Relaxed crystal structures

Y2TiAl (Fm-3m), relaxed in r2SCAN:
{"group": "Fm-3m", "cell": {"a": 7.349}, "sites": [["Y", "8c", 0.25, 0.25, 0.25], ["Ti", "4a", 0, 0, 0], ["Al", "4b", 0.5, 0.5, 0.5]]}

Y2TiAl (P4/nmm), relaxed in r2SCAN:
{"group": "P4/nmm", "origin": 2, "cell": {"a": 4.072, "c": 12.454}, "sites": [["Ti", "2a", 0.75, 0.25, 0], ["Al", "2c", 0.25, 0.25, 0.1536], ["Y", "2c", 0.25, 0.25, 0.7666], ["Y", "2c", 0.25, 0.25, 0.4139]]}

Y2TiAl (P3), relaxed in r2SCAN:
{"group": "P3", "cell": {"a": 5.277, "c": 32.199}, "sites": [["Ti", "3d", 0.3343, 0.07, 0], ["Al", "1a", 0, 0, 0.0695], ["Ti", "1b", "1/3", "2/3", 0.0659], ["Ti", "1c", "2/3", "1/3", 0.0699], ["Ti", "3d", 0.3305, 0.0498, 0.1387], ["Y", "1b", "1/3", "2/3", 0.2131], ["Al", "1c", "2/3", "1/3", 0.2072], ["Y", "1a", 0, 0, 0.2351], ["Al", "1b", "1/3", "2/3", 0.3083], ["Y", "1c", "2/3", "1/3", 0.2999], ["Y", "1a", 0, 0, 0.3517], ["Y", "1b", "1/3", "2/3", 0.4056], ["Al", "1c", "2/3", "1/3", 0.4033], ["Y", "1a", 0, 0, 0.4559], ["Al", "1b", "1/3", "2/3", 0.5082], ["Y", "1c", "2/3", "1/3", 0.5074], ["Y", "1a", 0, 0, 0.56], ["Y", "1b", "1/3", "2/3", 0.6121], ["Al", "1c", "2/3", "1/3", 0.6109], ["Y", "1a", 0, 0, 0.6631], ["Al", "1b", "1/3", "2/3", 0.717], ["Y", "1c", "2/3", "1/3", 0.7134], ["Y", "1a", 0, 0, 0.7683], ["Y", "1b", "1/3", "2/3", 0.8245], ["Al", "1c", "2/3", "1/3", 0.8104], ["Y", "1a", 0, 0, 0.881], ["Y", "1b", "1/3", "2/3", 0.9362], ["Y", "1c", "2/3", "1/3", 0.9066]]}

Y2TiAl (P3), relaxed in r2SCAN:
{"group": "P3", "cell": {"a": 5.258, "c": 60.876}, "sites": [["Ti", "3d", 0.4119, 0.0041, 0], ["Ti", "1a", 0, 0, 0.0305], ["Ti", "1b", "1/3", "2/3", 0.037], ["Ti", "1c", "2/3", "1/3", 0.0393], ["Ti", "3d", 0.3015, -0.0333, 0.0731], ["Ti", "1a", 0, 0, 0.1093], ["Ti", "1b", "1/3", "2/3", 0.1138], ["Ti", "1c", "2/3", "1/3", 0.1074], ["Ti", "3d", 0.3346, 0.0591, 0.1463], ["Y", "1b", "1/3", "2/3", 0.1844], ["Al", "1c", "2/3", "1/3", 0.183], ["Y", "1a", 0, 0, 0.199], ["Al", "1b", "1/3", "2/3", 0.2356], ["Y", "1c", "2/3", "1/3", 0.2321], ["Y", "1a", 0, 0, 0.2597], ["Y", "1b", "1/3", "2/3", 0.2877], ["Al", "1c", "2/3", "1/3", 0.2869], ["Y", "1a", 0, 0, 0.3145], ["Al", "1b", "1/3", "2/3", 0.3423], ["Y", "1c", "2/3", "1/3", 0.3421], ["Y", "1a", 0, 0, 0.3697], ["Y", "1b", "1/3", "2/3", 0.3971], ["Al", "1c", "2/3", "1/3", 0.397], ["Y", "1a", 0, 0, 0.4247], ["Al", "1b", "1/3", "2/3", 0.4522], ["Y", "1c", "2/3", "1/3", 0.452], ["Y", "1a", 0, 0, 0.4793], ["Y", "1b", "1/3", "2/3", 0.507], ["Al", "1c", "2/3", "1/3", 0.5068], ["Y", "1a", 0, 0, 0.5344], ["Al", "1b", "1/3", "2/3", 0.5618], ["Y", "1c", "2/3", "1/3", 0.5618], ["Y", "1a", 0, 0, 0.5892], ["Y", "1b", "1/3", "2/3", 0.6166], ["Al", "1c", "2/3", "1/3", 0.6167], ["Y", "1a", 0, 0, 0.6441], ["Al", "1b", "1/3", "2/3", 0.6715], ["Y", "1c", "2/3", "1/3", 0.6715], ["Y", "1a", 0, 0, 0.699], ["Y", "1b", "1/3", "2/3", 0.7264], ["Al", "1c", "2/3", "1/3", 0.7265], ["Y", "1a", 0, 0, 0.7539], ["Al", "1b", "1/3", "2/3", 0.7813], ["Y", "1c", "2/3", "1/3", 0.7813], ["Y", "1a", 0, 0, 0.8087], ["Y", "1b", "1/3", "2/3", 0.8361], ["Al", "1c", "2/3", "1/3", 0.8364], ["Y", "1a", 0, 0, 0.8636], ["Al", "1b", "1/3", "2/3", 0.8909], ["Y", "1c", "2/3", "1/3", 0.8913], ["Y", "1a", 0, 0, 0.9175], ["Y", "1b", "1/3", "2/3", 0.9453], ["Al", "1c", "2/3", "1/3", 0.954], ["Y", "1a", 0, 0, 0.9685]]}

Y2TiAl (Immm), relaxed in r2SCAN:
{"group": "Immm", "cell": {"a": 3.964, "b": 4.155, "c": 247.683}, "sites": [["Ti", "2b", 0.5, 0, 0], ["Ti", "2d", 0, 0.5, 0], ["Al", "4i", 0, 0, 0.0082], ["Ti", "4i", 0.5, 0.5, 0.0081], ["Ti", "4j", 0.5, 0, 0.0163], ["Ti", "4j", 0, 0.5, 0.0163], ["Al", "4i", 0, 0, 0.0245], ["Ti", "4i", 0.5, 0.5, 0.0245], ["Ti", "4j", 0.5, 0, 0.0326], ["Ti", "4j", 0, 0.5, 0.0326], ["Al", "4i", 0, 0, 0.0409], ["Ti", "4i", 0.5, 0.5, 0.0407], ["Ti", "4j", 0.5, 0, 0.0489], ["Ti", "4j", 0, 0.5, 0.049], ["Al", "4i", 0, 0, 0.057], ["Y", "4i", 0.5, 0.5, 0.0609], ["Y", "4i", 0, 0, 0.0702], ["Y", "4i", 0.5, 0.5, 0.0791], ["Y", "4i", 0, 0, 0.0873], ["Y", "4i", 0.5, 0.5, 0.096], ["Y", "4i", 0, 0, 0.1052], ["Al", "4i", 0.5, 0.5, 0.1093], ["Al", "4j", 0.5, 0, 0.1156], ["Y", "4j", 0, 0.5, 0.1196], ["Y", "4j", 0.5, 0, 0.1288], ["Y", "4j", 0, 0.5, 0.1375], ["Y", "4j", 0.5, 0, 0.1458], ["Y", "4j", 0, 0.5, 0.1545], ["Y", "4j", 0.5, 0, 0.1637], ["Al", "4j", 0, 0.5, 0.1677], ["Al", "4i", 0, 0, 0.174], ["Y", "4i", 0.5, 0.5, 0.178], ["Y", "4i", 0, 0, 0.1873], ["Y", "4i", 0.5, 0.5, 0.196], ["Y", "4i", 0, 0, 0.2042], ["Y", "4i", 0.5, 0.5, 0.213], ["Y", "4i", 0, 0, 0.2223], ["Al", "4i", 0.5, 0.5, 0.2263], ["Al", "4j", 0.5, 0, 0.2325], ["Y", "4j", 0, 0.5, 0.2367], ["Y", "4j", 0.5, 0, 0.2457]]}

Y2Al (P63/mmc), relaxed in r2SCAN:
{"group": "P6_3/mmc", "cell": {"a": 5.258, "c": 6.683}, "sites": [["Y", "2a", 0, 0, 0], ["Y", "2d", "1/3", "2/3", 0.75], ["Al", "2c", "1/3", "2/3", 0.25]]}

Y2TiAl (P1), relaxed in r2SCAN:
{"group": "P1", "cell": {"a": 5.135, "b": 9.334, "c": 69.121, "alpha": 90.29, "beta": 90.05, "gamma": 90.21}, "sites": [["Y", "1a", 0, 0, 0], ["Y", "1a", 0.4912, 0.1513, 0.0689], ["Y", "1a", 0.4914, 0.2093, 0.1179], ["Y", "1a", 0.4909, 0.8343, 0.0426], ["Y", "1a", 0.4916, 0.501, 0.089], ["Y", "1a", 0.4923, 0.8477, 0.1351], ["Y", "1a", 0.4927, 0.1346, 0.1663], ["Y", "1a", 0.4928, 0.2135, 0.2148], ["Y", "1a", 0.4926, 0.4997, 0.1839], ["Y", "1a", 0.4934, 0.8506, 0.232], ["Y", "1a", 0.494, 0.1381, 0.2631], ["Y", "1a", 0.4941, 0.2187, 0.3112], ["Y", "1a", 0.4939, 0.5026, 0.2798], ["Y", "1a", 0.4954, 0.1412, 0.3593], ["Y", "1a", 0.4954, 0.2217, 0.4074], ["Y", "1a", 0.4953, 0.5062, 0.3761], ["Y", "1a", 0.4947, 0.855, 0.3279], ["Y", "1a", 0.4965, 0.1682, 0.016], ["Y", "1a", 0.4964, 0.5094, 0.4722], ["Y", "1a", 0.496, 0.8581, 0.4242], ["Y", "1a", 0.4966, 0.1446, 0.4556], ["Y", "1a", 0.4966, 0.2257, 0.5036], ["Y", "1a", 0.4975, 0.5132, 0.5689], ["Y", "1a", 0.4971, 0.8618, 0.5204], ["Y", "1a", 0.4977, 0.1484, 0.5517], ["Y", "1a", 0.4985, 0.1491, 0.6479], ["Y", "1a", 0.4976, 0.2103, 0.796], ["Y", "1a", 0.4976, 0.2264, 0.5999], ["Y", "1a", 0.4985, 0.5153, 0.6641], ["Y", "1a", 0.4977, 0.5288, 0.7671], ["Y", "1a", 0.4981, 0.8631, 0.6167], ["Y", "1a", 0.4987, 0.2299, 0.6954], ["Y", "1a", 0.4992, 0.8665, 0.715], ["Y", "1a", 0.5006, 0.177, 0.7436], ["Y", "1a", 0.502, 0.5031, 0.9981], ["Y", "1a", 0.9908, 0.3361, 0.0445], ["Y", "1a", 0.9922, 0.3476, 0.1462], ["Y", "1a", 0.9918, 0.6365, 0.1156], ["Y", "1a", 0.9916, 0.6869, 0.0675], ["Y", "1a", 0.9921, 0.713, 0.1631], ["Y", "1a", 0.9916, 0.9989, 0.0957], ["Y", "1a", 0.9927, 0.0011, 0.1941], ["Y", "1a", 0.9934, 0.6376, 0.2111], ["Y", "1a", 0.9934, 0.7161, 0.2592], ["Y", "1a", 0.9941, 0.003, 0.2905], ["Y", "1a", 0.9935, 0.3512, 0.242], ["Y", "1a", 0.9954, 0.0066, 0.3867], ["Y", "1a", 0.9949, 0.3553, 0.3387], ["Y", "1a", 0.9947, 0.6391, 0.3073], ["Y", "1a", 0.9947, 0.7202, 0.3553], ["Y", "1a", 0.9961, 0.3585, 0.4348], ["Y", "1a", 0.996, 0.643, 0.4034], ["Y", "1a", 0.9964, 0.7007, 0.7951], ["Y", "1a", 0.996, 0.7235, 0.4516], ["Y", "1a", 0.9966, 0.0097, 0.483], ["Y", "1a", 0.9972, 0.362, 0.5311], ["Y", "1a", 0.9971, 0.6459, 0.4997], ["Y", "1a", 0.997, 0.7265, 0.5478], ["Y", "1a", 0.9976, 0.0141, 0.5787], ["Y", "1a", 0.9983, 0.3649, 0.627], ["Y", "1a", 0.9981, 0.6511, 0.596], ["Y", "1a", 0.9978, 0.656, 0.0153], ["Y", "1a", 0.9981, 0.7312, 0.6446], ["Y", "1a", 0.9985, 0.0154, 0.6764], ["Y", "1a", 0.9994, 0.0287, 0.7697], ["Y", "1a", 0.9991, 0.6527, 0.6927], ["Y", "1a", 0.9993, 0.7152, 0.7417], ["Y", "1a", 0.9996, 0.3645, 0.722], ["Ti", "1a", 0.0132, 0.3869, 0.8074], ["Ti", "1a", 0.0335, 0.0216, 0.8155], ["Ti", "1a", 0.054, 0.3652, 0.9315], ["Ti", "1a", 0.0555, 0.9655, 0.9404], ["Ti", "1a", 0.0666, 0.3233, 0.8761], ["Ti", "1a", 0.0716, 0.7204, 0.8715], ["Ti", "1a", 0.3119, 0.3182, 0.8388], ["Ti", "1a", 0.312, 0.7176, 0.8373], ["Ti", "1a", 0.3554, 0.2807, 0.97], ["Ti", "1a", 0.3586, 0.6956, 0.9627], ["Ti", "1a", 0.3625, 0.039, 0.8995], ["Ti", "1a", 0.3702, 0.6412, 0.9072], ["Ti", "1a", 0.4193, 0.0099, 0.8446], ["Ti", "1a", 0.4583, 0.3459, 0.9042], ["Ti", "1a", 0.4584, 0.9892, 0.9679], ["Ti", "1a", 0.4665, 0.1636, 0.9355], ["Ti", "1a", 0.4753, 0.5253, 0.8683], ["Ti", "1a", 0.508, 0.8863, 0.8056], ["Ti", "1a", 0.5291, 0.5226, 0.8149], ["Ti", "1a", 0.5541, 0.8659, 0.9314], ["Ti", "1a", 0.5549, 0.4651, 0.9404], ["Ti", "1a", 0.5673, 0.8231, 0.8758], ["Ti", "1a", 0.5722, 0.2201, 0.8717], ["Ti", "1a", 0.8096, 0.8164, 0.8383], ["Ti", "1a", 0.8133, 0.2171, 0.8377], ["Ti", "1a", 0.8562, 0.7817, 0.97], ["Ti", "1a", 0.8594, 0.1937, 0.9633], ["Ti", "1a", 0.8625, 0.5393, 0.8995], ["Ti", "1a", 0.8704, 0.1408, 0.9072], ["Ti", "1a", 0.9146, 0.5102, 0.8447], ["Ti", "1a", 0.958, 0.8461, 0.9041], ["Ti", "1a", 0.9605, 0.4879, 0.9679], ["Ti", "1a", 0.9643, 0.6635, 0.9354], ["Ti", "1a", 0.9757, 0.0241, 0.8681], ["Al", "1a", 0.4912, 0.5065, 0.0435], ["Al", "1a", 0.4907, 0.8261, 0.0893], ["Al", "1a", 0.492, 0.8259, 0.186], ["Al", "1a", 0.4928, 0.5206, 0.1381], ["Al", "1a", 0.4934, 0.8277, 0.2819], ["Al", "1a", 0.494, 0.5259, 0.2338], ["Al", "1a", 0.4953, 0.53, 0.3301], ["Al", "1a", 0.4947, 0.8312, 0.3782], ["Al", "1a", 0.4959, 0.8344, 0.4744], ["Al", "1a", 0.4965, 0.5334, 0.4262], ["Al", "1a", 0.497, 0.8382, 0.5707], ["Al", "1a", 0.4977, 0.5369, 0.5227], ["Al", "1a", 0.4981, 0.8247, 0.9993], ["Al", "1a", 0.498, 0.8414, 0.6682], ["Al", "1a", 0.4986, 0.5391, 0.6184], ["Al", "1a", 0.4989, 0.8549, 0.7639], ["Al", "1a", 0.5002, 0.5388, 0.7182], ["Al", "1a", 0.9908, 0.0087, 0.0466], ["Al", "1a", 0.9907, 0.3267, 0.0928], ["Al", "1a", 0.9922, 0.3254, 0.1921], ["Al", "1a", 0.9929, 0.0216, 0.1427], ["Al", "1a", 0.994, 0.0262, 0.2401], ["Al", "1a", 0.9935, 0.3279, 0.2882], ["Al", "1a", 0.9954, 0.0303, 0.3365], ["Al", "1a", 0.9948, 0.3313, 0.3846], ["Al", "1a", 0.996, 0.3347, 0.4807], ["Al", "1a", 0.9966, 0.0335, 0.4327], ["Al", "1a", 0.997, 0.3385, 0.5771], ["Al", "1a", 0.9977, 0.0371, 0.5289], ["Al", "1a", 0.9981, 0.3424, 0.6728], ["Al", "1a", 0.9976, 0.3565, 0.767], ["Al", "1a", 0.9988, 0.0387, 0.6249], ["Al", "1a", 0.999, 0.3251, 1], ["Al", "1a", 0.9997, 0.039, 0.7222]]}

Y2TiAl (Pmma), relaxed in r2SCAN:
{"group": "Pmma", "cell": {"a": 4.724, "b": 3.48, "c": 12.128}, "sites": [["Al", "2e", 0.25, 0, 0.0616], ["Y", "2f", 0.25, 0.5, 0.8447], ["Y", "2e", 0.25, 0, 0.3362], ["Ti", "2f", 0.25, 0.5, 0.5592]]}

Y2TiAl (P21/m), relaxed in r2SCAN:
{"group": "P2_1/m", "cell": {"a": 10.583, "b": 4.887, "c": 11.671, "beta": 99.55}, "sites": [["Y", "2e", 0.0308, 0.25, 0.4042], ["Y", "2e", 0.1795, 0.25, 0.7186], ["Y", "2e", 0.3657, 0.25, 0.3649], ["Y", "2e", 0.5685, 0.25, 0.1436], ["Y", "2e", 0.6774, 0.25, 0.8628], ["Y", "2e", 0.7036, 0.25, 0.457], ["Ti", "2e", 0.0162, 0.25, 0.9288], ["Ti", "2e", 0.1189, 0.25, 0.1561], ["Ti", "2e", 0.8542, 0.25, 0.1018], ["Al", "2e", 0.291, 0.25, 0.9744], ["Al", "2e", 0.4581, 0.25, 0.6481], ["Al", "2e", 0.8669, 0.25, 0.7033]]}
